Relaxed structures: In0.5Ga0.5As/In0.4375Al0.5625As0.9375Sb0.0625 on InP(001)

Each layer is strained to the substrate's lattice, and an alloy is one quasirandom cell.

A superlattice of the two layers (Al12As47Ga12In24Sb), relaxed in r2SCAN:
96
Lattice="8.3226 0 0 0 8.3226 0 0 0 35.1285" pbc="T T T"
Ga 4.168 4.225 0.704
Ga 8.308 4.222 0.673
Ga 4.172 8.252 0.715
In 8.304 8.26 0.688
As 2.071 4.198 2.01
As 6.242 4.272 2.075
As 2.18 8.299 2.119
As 6.136 8.209 2.187
In 2.122 2.124 3.602
In 6.208 2.115 3.597
Ga 6.204 6.201 3.602
In 2.109 6.209 3.662
As 8.197 6.241 5.024
As 0.002 2.075 5.116
As 4.281 6.137 5.137
As 4.167 2.192 5.233
Ga 4.207 4.198 6.644
In 8.284 4.191 6.634
In 4.202 8.295 6.64
In 8.274 8.287 6.642
As 2.186 4.267 8.042
As 6.14 4.163 8.162
As 2.078 8.214 8.155
As 6.237 0.009 8.276
Ga 2.119 6.205 9.546
In 2.114 2.113 9.551
Ga 6.203 2.12 9.575
Ga 6.211 6.214 9.561
As 0.003 6.141 10.862
As 8.217 2.187 10.96
As 4.166 6.24 10.968
As 4.264 2.079 11.069
Ga 4.193 4.189 12.371
Ga 8.282 4.195 12.355
Ga 4.202 8.291 12.384
In 8.287 8.296 12.375
As 2.076 4.151 13.651
As 2.189 0.019 13.762
As 6.238 4.257 13.78
As 6.137 8.225 13.89
In 2.115 6.209 15.248
In 2.125 2.123 15.306
In 6.206 2.114 15.32
Ga 6.199 6.205 15.285
As 8.23 6.24 16.653
As 0.01 2.076 16.829
As 4.246 6.125 16.781
As 4.16 2.185 16.952
Al 4.178 4.215 18.322
In 8.312 4.222 18.306
In 4.176 8.26 18.318
In 8.31 8.254 18.309
As 2.186 4.295 19.763
As 6.141 4.268 19.786
As 2.077 8.199 19.879
As 6.248 8.223 19.902
In 2.105 2.117 21.245
In 6.226 2.118 21.285
Al 2.114 6.21 21.306
Al 6.216 6.21 21.283
As 8.31 6.123 22.615
As 4.183 6.237 22.717
As 0.013 2.18 22.804
As 4.155 2.079 22.857
Al 4.179 4.178 24.126
Al 4.18 8.301 24.129
Al 8.306 4.205 24.16
In 8.302 8.262 24.172
As 2.102 4.247 25.452
As 6.221 4.151 25.543
As 2.211 8.241 25.564
As 6.108 0.015 25.652
Al 2.228 6.208 26.908
Al 6.109 6.212 26.916
In 2.108 2.117 27.013
Al 6.2 2.115 27.015
Sb 0.011 6.247 28.286
As 8.215 2.082 28.429
As 4.165 6.124 28.408
As 4.258 2.183 28.535
Al 4.176 4.196 29.946
In 4.174 8.275 29.943
In 8.308 0.031 30.038
In 8.309 4.136 30.032
As 2.211 4.236 31.434
As 6.109 4.267 31.455
As 6.214 8.227 31.576
As 2.105 8.253 31.555
Al 2.115 6.207 32.915
In 2.145 2.119 32.999
In 6.182 2.121 32.958
Al 6.208 6.208 32.952
As 0.006 6.135 34.242
As 4.153 6.238 34.359
As 8.305 2.184 34.457
As 4.185 2.077 34.614
